Relaxed surfaces of Mo2Se4Te3Li6 (P312)

Miller indices refer to the conventional cell with roughly a = 7.0 Å, c = 14.0 Å. A slab's termination, or an adsorbate's site, needn't be the most stable one. Unless it was free, the lattice is the bulk crystal's, which may come from another functional.

A (0001) slab (12 Li, 4 Mo, 8 Se and 6 Te atoms), relaxed in r2SCAN+rVV10 with the first 13 atoms held:
30
Lattice="7.0663 0 0 -3.5331 6.1196 0 0 0 26.3086" pbc="T T F"
Li 2.343 0 10.77
Li -1.172 2.029 10.77
Li 2.362 4.09 10.77
Se 4.722 0 11.703
Se 1.172 2.031 11.703
Se -2.361 4.089 11.703
Li 3.533 2.04 12.446
Li 0 4.08 12.438
Li 0 0 12.581
Te 3.525 0.014 15.454
Te 5.292 3.046 15.454
Te 1.783 3.06 15.454
Se 0 0 15.605
Li 0 0 7.428
Li 3.533 2.04 7.428
Li 0 4.08 7.428
Se 2.356 0 8.165
Se -1.178 2.04 8.165
Se 2.355 4.079 8.165
Li 4.712 0 9.106
Li 1.177 2.039 9.106
Li -2.356 4.081 9.106
Mo 1.698 0.988 17.238
Mo 5.361 0.976 17.238
Mo 0 4.08 17.237
Mo 3.54 4.155 17.238
Se 0 0 18.857
Te 3.528 0.009 19.019
Te 1.777 3.06 19.019
Te 5.295 3.05 19.019

A (10-12) slab (36 Li, 12 Mo, 24 Se and 18 Te atoms), relaxed in r2SCAN+rVV10 with the first 44 atoms held:
90
Lattice="7.0663 0 0 0 19.0524 0 0 0 30.3986" pbc="T T F"
Li 3.533 18.689 11.98
Li 3.533 6.203 12.161
Se 5.878 0.309 12.544
Te 3.525 9.833 12.524
Te 1.774 14.512 12.49
Te 5.284 14.522 12.479
Se 0 9.94 12.632
Li 2.361 3.606 12.66
Mo 1.701 11.821 12.927
Mo 5.366 11.821 12.927
Li 1.19 1.025 13.144
Se 4.705 4.323 13.259
Li 0 17.488 13.635
Li 0 4.898 13.729
Se 2.361 18.057 14.1
Li 5.876 2.303 14.215
Se 0 12.44 14.727
Li 4.704 18.774 14.699
Se 1.188 3.019 14.815
Te 3.542 12.565 14.814
Te 1.759 7.849 14.89
Te 5.316 7.859 14.879
Mo 0 9.929 15.184
Mo 3.533 9.88 15.243
Li 3.533 16.172 15.193
Li 3.533 3.691 15.379
Se 5.894 16.735 15.677
Li 2.362 0.999 15.77
Li 1.172 17.449 16.279
Se 4.706 1.714 16.371
Li 0 14.757 16.67
Li 0 2.271 16.851
Te 7.058 5.902 17.214
Te 1.751 10.591 17.169
Te 5.307 10.581 17.18
Se 2.345 15.43 17.234
Se 3.533 6.009 17.321
Li 5.895 18.727 17.35
Mo 1.833 7.89 17.617
Mo 5.234 7.89 17.617
Li 4.723 16.146 17.834
Se 1.172 0.392 17.949
Li 3.533 13.557 18.325
Li 3.533 0.967 18.419
Li 0.296 3.462 7.441
Se 2.378 4.475 7.823
Te 0.125 14.33 8.021
Se 3.641 13.785 8.155
Li 4.634 5.141 8.511
Li 3.475 2.522 8.877
Se 5.883 3.039 9.323
Li 2.386 6.331 9.492
Mo 2.288 15.329 9.518
Mo 5.093 15.155 9.656
Se 3.781 17.222 9.884
Li 1.211 3.793 9.994
Se 4.674 7.074 10.108
Te 1.657 11.42 10.177
Te 5.387 11.612 10.209
Li 7.053 1.13 10.467
Te 0.171 16.693 10.49
Mo 0.137 13.661 10.642
Mo 3.361 13.398 10.665
Se 2.337 1.684 10.963
Li 5.849 5.01 11.038
Li 6.747 7.682 11.126
Li 4.695 2.352 11.548
Se 1.142 5.762 11.66
Se 5.937 14.051 18.822
Li 2.355 17.394 18.944
Se 3.545 8.593 19.373
Li 0.359 12.178 19.429
Te 0.005 8.663 19.524
Li 1.235 14.783 19.458
Se 4.713 18.116 19.538
Te 1.827 3.947 19.594
Mo 3.487 6.134 19.835
Mo 0.144 5.983 19.863
Te 5.289 4.022 19.982
Li 0.013 18.638 20.013
Se 2.441 12.721 20.423
Li 5.865 16.003 20.506
Li 4.704 13.485 21
Se 1.19 16.75 21.181
Li 3.594 17.254 21.621
Te 5.34 6.031 21.854
Te 1.87 6.702 21.855
Li 2.457 14.645 21.998
Se 4.706 15.329 22.685
Li 6.794 16.31 23.064

A (10-13) slab (36 Li, 12 Mo, 24 Se and 18 Te atoms), relaxed in r2SCAN+rVV10 with the first 54 atoms held:
90
Lattice="7.0663 0 0 3.5331 23.4572 0 0 0 30.0106" pbc="T T F"
Se 5.894 14.122 11.76
Mo 1.833 5.068 11.891
Mo 5.234 5.068 11.891
Te 1.751 7.804 11.993
Te 5.307 7.792 12.002
Se 8.255 19.523 11.982
Li 7.066 11.986 12.337
Li 8.238 14.702 12.492
Li 9.428 17.353 12.514
Li 3.533 20.069 12.669
Te 1.783 0.795 13.012
Te 5.292 0.784 13.021
Se 2.345 12.533 13.024
Se 4.706 17.934 13.246
Mo 3.533 2.762 13.725
Li 3.533 10.479 13.718
Mo 7.066 2.703 13.772
Se 3.533 5.315 13.779
Li 4.723 13.114 13.754
Li 5.895 15.74 13.797
Li 7.066 18.384 13.827
Te 7.075 5.419 13.889
Se 5.894 10.943 14.288
Se 8.239 16.323 14.527
Te 7.058 21.868 14.908
Li 7.066 8.877 14.982
Li 8.238 11.526 15.018
Se 3.533 21.952 15.035
Li 2.343 14.152 15.06
Li 3.533 16.792 15.102
Se 2.361 9.332 15.569
Mo 1.701 0.278 15.701
Mo 5.366 0.278 15.701
Te 1.774 3.003 15.811
Te 5.284 3.014 15.802
Se 4.722 14.733 15.791
Li 3.533 7.197 16.146
Li 4.705 9.913 16.301
Li 5.895 12.564 16.323
Li 7.066 15.28 16.478
Se 5.878 7.743 16.833
Te 5.292 19.452 16.83
Te 8.849 19.463 16.821
Se 8.239 13.144 17.055
Li 7.066 5.689 17.527
Mo 3.533 21.43 17.534
Se 7.066 0.525 17.589
Li 8.256 8.325 17.564
Li 2.361 10.951 17.606
Li 3.533 13.594 17.636
Mo 7.066 21.37 17.582
Te 3.542 0.63 17.698
Se 2.361 6.154 18.097
Se 4.705 11.533 18.336
Se 7.181 7.948 7.592
Te 3.667 8.499 7.575
Li 3.866 16.526 8.631
Te 5.189 5.226 9.126
Te 1.85 5.426 9.197
Mo 5.84 9.224 9.213
Se 5.954 17.438 9.207
Mo 1.573 8.987 9.347
Se 7.345 10.994 9.946
Li 7.052 15.318 9.874
Mo 6.878 7.093 9.985
Mo 3.684 7.332 10.016
Li 8.23 17.966 10.007
Se 2.387 15.767 10.405
Te 3.726 10.32 10.461
Te 7.08 3.19 11.121
Li 3.539 13.673 11.147
Li 4.772 16.326 11.184
Li 6.041 18.834 11.226
Se 3.521 3.269 11.269
Li 3.846 4.178 18.298
Li 4.753 6.686 18.88
Li 5.885 9.324 18.9
Li 7.075 11.971 18.915
Se 5.938 4.462 19.396
Se 8.241 9.901 19.631
Te 5.262 21.199 19.557
Te 8.888 21.376 19.586
Li 1.141 5.1 20.114
Li 2.318 7.663 20.163
Li 3.541 10.332 20.191
Se 4.71 8.248 20.971
Li 5.969 6.016 21.338
Li 7.116 8.644 21.495
Se 1.157 6.542 22.149
Li 3.247 7.422 22.722

A (11-20) slab (48 Li, 16 Mo, 32 Se and 24 Te atoms), relaxed in r2SCAN+rVV10 with the first 60 atoms held:
120
Lattice="12.2392 0 0 0 14.6012 0 0 0 30.4951" pbc="T T F"
Mo 4.156 0 12.606
Mo 10.199 0 12.606
Se 6.12 1.631 12.606
Te 0.014 1.782 12.614
Li 6.12 4.655 12.606
Li 2.04 4.79 12.606
Li 10.199 4.798 12.606
Li 2.04 9.811 12.606
Li 10.199 9.803 12.606
Li 6.12 9.946 12.606
Te 0.014 12.819 12.597
Se 6.12 12.97 12.606
Li 0 6.467 13.796
Li 4.09 6.467 13.777
Li 8.149 6.467 13.777
Se 0 9.068 13.794
Se 4.089 9.068 13.778
Se 8.15 9.068 13.778
Mo 7.101 0 14.306
Mo 0.982 0 14.438
Te 3.06 1.782 14.356
Te 9.165 1.782 14.38
Te 3.046 12.819 14.365
Te 9.18 12.819 14.388
Li 6.12 8.134 14.949
Se 2.031 5.533 14.967
Se 6.119 5.533 14.95
Se 10.209 5.533 14.966
Li 2.029 8.134 14.967
Li 10.21 8.134 14.968
Mo 4.08 0 16.139
Mo 10.276 0 16.139
Se 0 1.631 16.139
Te 6.133 1.782 16.147
Li 0 4.655 16.139
Li 4.08 4.798 16.139
Li 8.159 4.79 16.139
Li 4.08 9.803 16.139
Li 8.159 9.811 16.139
Li 0 9.946 16.139
Te 6.133 12.819 16.13
Se 0 12.97 16.139
Li 2.029 6.467 17.311
Li 6.12 6.467 17.329
Li 10.21 6.467 17.31
Se 2.031 9.068 17.311
Se 6.119 9.068 17.327
Se 10.209 9.068 17.311
Mo 0.982 0 17.839
Te 3.046 1.782 17.913
Te 9.18 1.782 17.889
Te 3.06 12.819 17.921
Te 9.165 12.819 17.898
Mo 7.101 0 17.971
Se 0 5.533 18.484
Se 4.089 5.533 18.5
Se 8.15 5.533 18.5
Li 0 8.134 18.482
Li 4.09 8.134 18.501
Li 8.149 8.134 18.5
Te 3.095 0.687 7.01
Te 3.478 12.608 7.096
Se 11.964 12.178 8.64
Mo 1.553 13.791 8.722
Te 6.397 12.739 9.033
Se 0.375 1.316 9.135
Te 6.317 1.629 9.063
Li 4.097 9.631 9.174
Li 12.191 9.704 9.193
Mo 4.351 14.289 9.224
Li 8.186 9.997 9.457
Se 2.038 8.96 10.15
Mo 11.338 14.051 10.143
Li 10.185 6.349 10.249
Se 10.18 8.883 10.184
Se 6.128 8.983 10.189
Li 2.04 6.403 10.272
Li 6.138 6.376 10.284
Te 9.425 1.475 10.477
Te 3.457 1.902 10.767
Te 3.056 12.566 10.826
Te 9.099 12.662 10.935
Mo 7.14 0.007 10.965
Mo 1.457 0.12 11.077
Se 0.009 5.508 11.348
Se 8.149 5.435 11.366
Se 4.087 5.535 11.374
Li 8.16 8.009 11.448
Li 12.217 8.044 11.439
Li 4.093 8.075 11.46
Mo 4.901 0.226 19.047
Mo 10.342 0.178 19.642
Li 2.049 4.713 19.643
Li 10.2 4.703 19.598
Te 12.237 12.792 19.574
Li 6.12 4.676 19.735
Li 2.016 9.731 19.776
Li 6.134 9.793 19.763
Li 10.264 9.75 19.756
Se 6.308 12.952 19.827
Te 0.182 1.717 19.85
Mo 7.406 0.522 20.362
Se 5.465 2.013 20.696
Li 0.062 6.358 20.845
Li 8.122 6.444 20.839
Li 4.11 6.505 20.855
Se 0.011 8.854 20.994
Se 4.078 9.025 20.956
Se 8.2 9.006 20.971
Te 9.47 1.757 21.838
Te 9.168 13.602 21.804
Li 10.202 7.986 22.016
Se 10.193 5.231 22.065
Se 2.112 5.351 22.074
Li 2.085 7.985 22.06
Li 6.118 8.144 22.064
Se 6.121 5.597 22.154
Li 4.21 4.139 22.322
Li 0.081 4.384 22.81
Li 8.085 4.677 23.048

A (10-11) slab (24 Li, 8 Mo, 16 Se and 12 Te atoms), relaxed in r2SCAN+rVV10 with the first 24 atoms held:
60
Lattice="7.0663 0 0 3.5331 15.8318 0 0 0 25.9766" pbc="T T F"
Li 3.533 1.928 10.997
Mo 7.066 12.707 11.009
Li 7.066 7.471 11.109
Mo 3.533 12.678 11.079
Se 5.878 2.737 11.337
Te 5.316 10.64 11.331
Te 8.825 10.634 11.344
Li 1.19 3.599 11.698
Li 5.876 5.137 12.342
Se 8.255 5.998 12.703
Te 5.307 13.922 12.722
Te 8.817 13.928 12.709
Li 7.066 1.271 12.934
Li 3.533 6.808 13.043
Se 2.361 1.952 13.209
Li 4.704 2.814 13.569
Mo 5.234 11.48 13.936
Mo 8.899 11.48 13.936
Te 7.058 9.462 14.141
Li 2.362 4.352 14.214
Se 3.533 9.596 14.211
Se 4.706 5.213 14.576
Li 3.533 0.476 14.812
Li 7.066 5.887 14.869
Se 5.827 4.373 7.524
Li 3.91 2.942 7.648
Li 8.143 5.245 7.878
Te 3.626 12.522 8.357
Li 5.884 6.662 8.531
Se 7.15 12.094 8.544
Se 3.713 0.125 8.846
Se 8.146 7.573 8.84
Li 7.013 2.94 9.1
Mo 5.787 14.025 9.317
Se 2.316 3.562 9.407
Mo 8.57 13.958 9.414
Li 3.134 8.443 9.657
Li 4.681 4.456 9.792
Te 3.667 15.485 10.142
Li 2.277 5.936 10.383
Se 4.652 6.845 10.785
Se 5.901 1.074 15.163
Se 3.543 12.684 15.406
Li 1.202 1.949 15.516
Te 7.073 12.839 15.491
Li 5.818 3.464 16.154
Li 3.793 15.237 16.286
Se 1.13 4.326 16.549
Mo 7.207 10.416 16.633
Mo 3.463 10.458 16.571
Li 3.515 5.012 16.826
Se 2.369 0.248 17.039
Te 8.886 8.35 17.02
Li 4.648 1.19 17.401
Te 5.301 8.591 17.415
Li 2.388 2.598 17.972
Te 8.908 11.7 18.314
Se 4.634 3.478 18.411
Li 6.733 4.533 18.485
Te 5.327 11.123 18.485

A (21-30) slab (60 Li, 20 Mo, 40 Se and 30 Te atoms), relaxed in r2SCAN+rVV10 with the first 78 atoms held:
150
Lattice="14.6012 0 0 0 18.6957 0 0 0 29.1713" pbc="T T F"
Mo 0 4.006 11.858
Li 4.798 4.006 11.858
Li 9.803 4.006 11.858
Li 6.467 10.226 11.854
Se 9.068 10.228 11.855
Mo 0 13.404 11.916
Se 5.533 16.462 11.865
Li 8.134 16.461 11.867
Te 12.819 1.988 12.238
Te 1.782 11.347 12.228
Te 12.819 11.363 12.234
Te 1.782 1.991 12.255
Li 4.79 0 12.629
Li 9.811 0 12.629
Li 6.467 6.241 12.621
Se 9.068 6.24 12.622
Se 5.533 12.474 12.633
Li 8.134 12.476 12.633
Mo 0 7.37 12.943
Mo 0 16.618 13.029
Li 6.467 2.228 13.413
Se 9.068 2.228 13.411
Te 12.819 5.344 13.416
Te 1.782 5.357 13.405
Se 5.533 8.456 13.39
Li 8.134 8.455 13.388
Se 1.631 14.689 13.4
Li 4.655 14.689 13.4
Li 9.946 14.689 13.4
Se 12.97 14.689 13.4
Mo 0 1.385 14.229
Se 5.533 4.443 14.178
Li 8.134 4.442 14.18
Mo 0 10.683 14.171
Li 4.798 10.683 14.171
Li 9.803 10.683 14.171
Li 6.467 16.903 14.167
Se 9.068 16.905 14.168
Te 1.782 18.024 14.541
Te 12.819 18.04 14.547
Te 1.782 8.668 14.568
Te 12.819 8.665 14.551
Se 5.533 0.455 14.946
Li 8.134 0.457 14.946
Li 4.79 6.677 14.942
Li 9.811 6.677 14.942
Li 6.467 12.918 14.934
Se 9.068 12.917 14.935
Mo 0 4.599 15.342
Mo 0 14.047 15.256
Se 1.631 2.671 15.713
Li 4.655 2.671 15.713
Li 9.946 2.671 15.713
Se 12.97 2.671 15.713
Li 6.467 8.905 15.726
Se 9.068 8.905 15.724
Te 1.782 12.034 15.718
Te 12.819 12.021 15.729
Se 5.533 15.133 15.703
Li 8.134 15.132 15.701
Li 6.467 4.885 16.48
Se 9.068 4.886 16.481
Mo 0 8.062 16.542
Se 5.533 11.12 16.491
Li 8.134 11.119 16.493
Mo 0 17.36 16.484
Li 4.798 17.36 16.484
Li 9.803 17.36 16.484
Te 1.782 6.006 16.854
Te 12.819 6.022 16.86
Te 1.782 15.345 16.881
Te 12.819 15.342 16.864
Li 6.467 0.9 17.247
Se 9.068 0.898 17.248
Se 5.533 7.132 17.259
Li 8.134 7.134 17.259
Li 4.79 13.354 17.255
Li 9.811 13.354 17.255
Te 0.636 16.734 7.329
Te 12.564 16.332 7.494
Se 12.01 1.552 8.369
Mo 13.704 18.54 8.737
Li 9.513 1.472 8.797
Se 1.183 1.163 8.901
Li 6.334 3.617 9.53
Se 8.894 3.666 9.494
Te 1.094 4.653 9.483
Li 9.661 16.05 9.621
Mo 13.866 2.525 9.677
Mo 14.266 15.834 9.717
Se 12.677 8.625 9.814
Te 12.799 13.713 9.844
Te 1.653 13.93 9.915
Te 12.339 4.848 10.081
Se 8.957 18.254 10.204
Se 5.483 5.808 10.294
Li 7.958 5.761 10.336
Li 6.415 18.247 10.37
Mo 14.147 6.788 10.476
Li 10.108 12.074 10.685
Mo 0.08 0.336 11.007
Se 5.535 1.763 11.019
Se 9.04 14.227 11.011
Li 8.071 1.851 11.083
Se 1.737 7.833 11.056
Te 1.869 17.016 11.073
Te 12.553 17.366 11.097
Li 6.427 14.255 11.165
Li 4.352 7.536 11.421
Mo 14.429 9.384 11.399
Li 10.326 8.138 11.492
Mo 0.058 10.609 17.31
Mo 14.563 2.062 17.557
Te 1.803 0.065 17.994
Li 10.382 9.642 17.964
Li 6.46 15.535 18.019
Li 8.364 3.139 18.096
Li 4.496 9.401 18.083
Se 8.993 15.584 18.097
Se 5.633 3.097 18.202
Te 12.993 18.688 18.231
Li 10.518 5.358 18.34
Li 8.083 17.747 18.742
Li 4.253 1.12 18.804
Mo 14.594 5.489 18.756
Li 6.511 11.526 18.784
Li 10.702 1.393 18.874
Mo 0.054 8.739 18.941
Se 9.044 11.579 18.86
Se 5.6 17.812 18.902
Li 5.071 5.399 18.987
Se 1.923 10.416 18.973
Se 12.941 10.535 19.061
Te 1.576 3.351 19.322
Li 6.414 7.701 19.457
Li 8.057 13.783 19.549
Se 10.434 7.56 19.592
Se 5.445 13.714 19.648
Te 13.19 3.339 19.717
Li 4.543 15.916 19.947
Se 10.417 3.528 20.025
Li 4.165 11.709 20.327
Te 1.58 6.95 20.378
Te 12.938 7.097 20.352
Li 6.423 3.501 20.483
Se 5.68 9.742 20.533
Li 8.173 10.101 20.53
Li 9.155 5.707 20.823
Se 6.65 5.814 21.04
Li 5.45 7.744 21.904

A (20-21) slab (48 Li, 16 Mo, 32 Se and 24 Te atoms), relaxed in r2SCAN+rVV10 with the first 47 atoms held:
120
Lattice="7.0663 0 0 3.5331 29.8368 0 0 0 26.4568" pbc="T T F"
Se 1.188 7.62 11.19
Li 7.066 18.142 11.311
Mo 3.533 28.163 11.327
Mo 7.066 28.179 11.252
Li 3.533 8.48 11.37
Mo 1.833 13.237 11.364
Mo 5.234 13.237 11.364
Se 2.361 18.867 11.472
Li 4.705 19.781 11.665
Te 7.058 11.294 11.946
Se 3.533 11.439 11.99
Li 9.428 21.413 12.007
Te 5.316 26.21 11.959
Te 8.825 26.207 11.973
Se 4.705 22.328 12.197
Li 7.066 3.022 12.311
Li 7.066 23.056 12.341
Se 2.361 3.744 12.452
Li 4.704 4.658 12.642
Se 3.533 14.632 12.659
Te 7.075 14.783 12.677
Te 5.307 29.696 12.704
Te 8.817 29.699 12.69
Li 2.362 6.29 12.984
Se 4.706 7.204 13.177
Li 7.066 7.921 13.337
Li 3.533 17.592 13.279
Se 5.878 18.451 13.46
Li 8.256 19.365 13.651
Li 5.876 20.997 13.993
Mo 3.533 12.633 14.247
Se 8.255 21.911 14.185
Li 3.533 2.597 14.305
Mo 7.066 12.617 14.321
Li 3.533 22.77 14.365
Mo 5.234 27.528 14.359
Mo 8.899 27.528 14.359
Se 5.894 3.321 14.467
Li 1.172 4.235 14.66
Te 7.058 25.585 14.941
Li 5.895 5.867 15.002
Te 1.783 10.664 14.953
Te 5.292 10.661 14.968
Se 3.533 25.73 14.985
Se 1.172 6.782 15.192
Li 3.533 7.51 15.335
Li 7.066 17.313 15.305
Se 2.401 19.753 7.374
Te 1.778 11.964 7.572
Li 4.685 20.604 7.563
Li 7.494 18.472 7.664
Se 7.139 26.558 7.766
Li 9.479 22.16 7.915
Se 4.699 23.097 8.011
Te 8.794 15.794 8.224
Se 2.342 4.497 8.417
Li 3.551 9.955 8.467
Li 4.629 5.389 8.604
Li 6.813 24.086 8.551
Li 0.397 3.122 8.762
Te 5.318 12.047 8.879
Te 3.6 26.287 8.986
Li 2.368 6.88 9.06
Se 4.645 7.924 9.124
Mo 3.084 13.727 9.133
Te 3.582 29.771 9.117
Li 3.507 18.533 9.246
Mo 5.711 27.992 9.173
Mo 8.517 27.989 9.217
Mo 7.567 13.662 9.282
Se 5.916 19.301 9.372
Se 3.582 0.195 9.511
Li 8.305 20.242 9.59
Te 5.3 15.383 9.655
Li 6.676 9.11 9.883
Li 5.868 21.821 9.914
Se 8.23 22.782 10.089
Li 3.515 3.291 10.236
Li 3.568 23.449 10.219
Se 5.889 4.107 10.408
Li 1.203 5.039 10.603
Li 5.873 6.623 10.936
Te 5.276 14.245 15.599
Se 2.414 18.043 15.563
Se 3.539 28.959 15.589
Te 7.076 29.104 15.602
Te 1.783 14.193 15.657
Li 4.765 18.982 15.717
Li 9.421 20.619 16.046
Li 6.991 1.742 16.129
Se 4.736 21.563 16.227
Li 7.104 22.333 16.364
Se 2.17 3.026 16.62
Li 4.684 3.458 16.627
Li 3.897 16.681 17.095
Li 1.749 5.431 17.186
Li 6.954 7.823 17.161
Mo 1.685 12.027 17.249
Mo 5.407 12.118 17.244
Mo 3.62 27.012 17.169
Mo 6.974 26.975 17.247
Se 4.84 5.909 17.443
Se 5.992 17.758 17.564
Li 8.252 18.71 17.703
Li 3.216 1.152 17.797
Se 7.071 10.262 17.924
Te 3.558 10.234 18.041
Li 6.013 20.225 17.99
Li 3.335 22.286 18.069
Te 5.261 25.13 18.142
Se 8.267 21.251 18.255
Se 5.562 1.756 18.364
Li 0.462 3.214 18.404
Se 7.06 13.441 18.494
Te 8.831 25.425 18.476
Te 3.536 13.572 18.595
Te 5.295 28.651 18.609
Te 8.874 28.232 18.806
Se 6.802 5.763 18.863
Li 4.979 4.023 19.276

A (10-10) slab (24 Li, 8 Mo, 16 Se and 12 Te atoms), relaxed in r2SCAN+rVV10 with the first 22 atoms held:
60
Lattice="7.0663 0 0 0 14.6012 0 0 0 25.772" pbc="T T F"
Te 1.774 1.782 11.346
Te 5.284 1.782 11.331
Te 1.783 12.819 11.331
Te 5.292 12.819 11.346
Li 3.533 4.79 12.352
Se 5.894 5.533 12.361
Li 1.172 6.467 12.362
Li 5.895 8.134 12.362
Se 1.172 9.068 12.361
Li 3.533 9.811 12.352
Mo 1.701 0 13.41
Mo 5.366 0 13.41
Se 0 1.631 14.391
Te 3.542 1.782 14.378
Li 0 4.655 14.391
Se 2.345 5.533 14.392
Li 4.723 6.467 14.391
Li 2.343 8.134 14.391
Se 4.722 9.068 14.392
Li 0 9.946 14.391
Te 3.525 12.819 14.378
Se 0 12.97 14.391
Se 3.533 1.8 7.004
Se 3.533 12.801 7.004
Mo 4.803 0.004 8.143
Se 5.893 5.566 8.148
Se 1.173 9.035 8.148
Mo 2.263 14.597 8.143
Te 0.001 1.711 8.192
Li 1.13 6.5 8.168
Li 5.936 8.101 8.168
Te 7.065 12.89 8.192
Li 3.846 4.27 8.462
Li 3.22 10.331 8.462
Li 7.047 4.778 10.201
Se 2.385 5.498 10.179
Li 4.732 6.471 10.207
Li 2.334 8.13 10.207
Se 4.682 9.103 10.179
Li 0.02 9.823 10.201
Mo 3.533 0 10.349
Mo 0 0 10.394
Mo 0 0 16.305
Mo 3.533 0 16.397
Li 3.492 4.759 16.495
Se 5.901 5.47 16.506
Li 1.211 6.484 16.49
Li 5.855 8.117 16.49
Se 1.165 9.131 16.506
Li 3.574 9.843 16.495
Te 1.743 1.626 17.622
Te 5.352 1.644 17.582
Te 1.714 12.958 17.582
Te 5.324 12.975 17.622
Li 0.387 4.363 18.07
Li 6.68 10.238 18.07
Li 4.67 6.493 18.508
Li 2.397 8.108 18.508
Se 2.379 5.584 18.557
Se 4.688 9.018 18.557

A (11-20) slab (48 Li, 16 Mo, 32 Se and 24 Te atoms), relaxed in r2SCAN+rVV10 with the first 42 atoms held:
120
Lattice="12.2392 0 0 0 14.6012 0 0 0 28.8446" pbc="T T F"
Te 6.133 12.819 12.647
Mo 4.08 0 12.656
Mo 10.276 0 12.656
Se 0 1.631 12.656
Te 6.133 1.782 12.664
Li 0 4.655 12.656
Li 4.08 4.798 12.656
Li 8.159 4.79 12.656
Li 4.08 9.803 12.656
Li 8.159 9.811 12.656
Li 0 9.946 12.656
Se 0 12.97 12.656
Li 2.029 6.467 13.827
Li 6.12 6.467 13.846
Li 10.21 6.467 13.827
Se 2.031 9.068 13.828
Se 6.119 9.068 13.844
Se 10.209 9.068 13.828
Mo 0.982 0 14.356
Te 3.046 1.782 14.43
Te 9.18 1.782 14.406
Te 3.06 12.819 14.438
Te 9.165 12.819 14.415
Mo 7.101 0 14.488
Se 0 5.533 15
Se 4.089 5.533 15.016
Se 8.15 5.533 15.017
Li 0 8.134 14.999
Li 4.09 8.134 15.018
Li 8.149 8.134 15.017
Mo 4.156 0 16.189
Mo 10.199 0 16.189
Se 6.12 1.631 16.189
Te 0.014 1.782 16.197
Li 6.12 4.655 16.189
Li 2.04 4.79 16.189
Li 10.199 4.798 16.189
Li 2.04 9.811 16.189
Li 10.199 9.803 16.189
Li 6.12 9.946 16.189
Te 0.014 12.819 16.18
Se 6.12 12.97 16.189
Te 3.635 13.349 6.943
Te 3.632 1.445 7.026
Se 5.412 5.747 7.66
Se 7.825 5.516 7.843
Se 11.589 5.976 7.873
Te 0.059 12.731 7.941
Te 0.042 1.985 8.036
Li 0.46 8.048 8.102
Li 9.505 7.363 8.181
Mo 1.796 0.038 8.54
Li 6.105 7.915 8.639
Li 1.061 4.521 9.036
Mo 4.631 0.035 9.146
Se 6.422 12.964 9.15
Se 6.439 1.656 9.178
Li 10.067 4.501 9.212
Li 6.279 4.202 9.429
Mo 11.26 0.009 9.656
Li 10.184 10.427 9.716
Li 2.121 10.436 9.753
Li 4.165 6.327 10.029
Se 8.142 8.965 10.029
Li 6.142 10.594 9.994
Se 4.172 9.034 10.123
Se 0.025 9.193 10.233
Li 8.081 6.37 10.304
Li 12.085 6.567 10.295
Te 2.981 1.713 10.649
Te 2.963 12.95 10.631
Te 9.387 1.757 10.73
Te 9.392 12.866 10.745
Mo 7.244 0.006 10.904
Mo 0.758 0.008 11.108
Se 2.004 5.539 11.259
Li 2.085 8.083 11.424
Se 6.096 5.586 11.507
Se 10.164 5.594 11.492
Li 6.088 8.09 11.526
Li 10.173 8.128 11.48
Li 12.208 6.511 17.319
Se 12.215 9.015 17.338
Li 4.054 6.473 17.365
Li 8.204 6.519 17.421
Se 4.044 9.008 17.352
Se 8.124 9.063 17.586
Mo 6.877 14.593 17.736
Mo 1.124 14.595 17.94
Te 3.272 1.735 18.099
Te 3.267 12.844 18.114
Te 9.083 1.651 18.213
Te 9.1 12.888 18.195
Li 5.965 8.034 18.549
Li 1.961 8.232 18.541
Se 6.144 5.409 18.611
Se 10.292 5.567 18.722
Se 2.023 5.637 18.816
Li 10.285 8.274 18.815
Li 0.022 4.007 18.85
Li 4.064 4.174 19.129
Li 8.241 4.165 19.091
Mo 5.14 14.592 19.189
Li 0.159 10.399 19.416
Li 3.948 10.1 19.633
Se 0.303 1.638 19.695
Se 0.32 12.946 19.666
Mo 10.751 14.566 19.699
Li 7.181 10.08 19.808
Li 12.224 6.686 20.206
Mo 7.916 14.563 20.304
Li 6.58 6.554 20.743
Li 3.386 7.239 20.664
Te 6.162 12.616 20.808
Te 6.179 1.871 20.904
Se 5.469 8.625 20.971
Se 1.705 9.085 21.002
Se 11.532 8.854 21.185
Te 9.751 13.157 21.819
Te 9.755 1.252 21.902
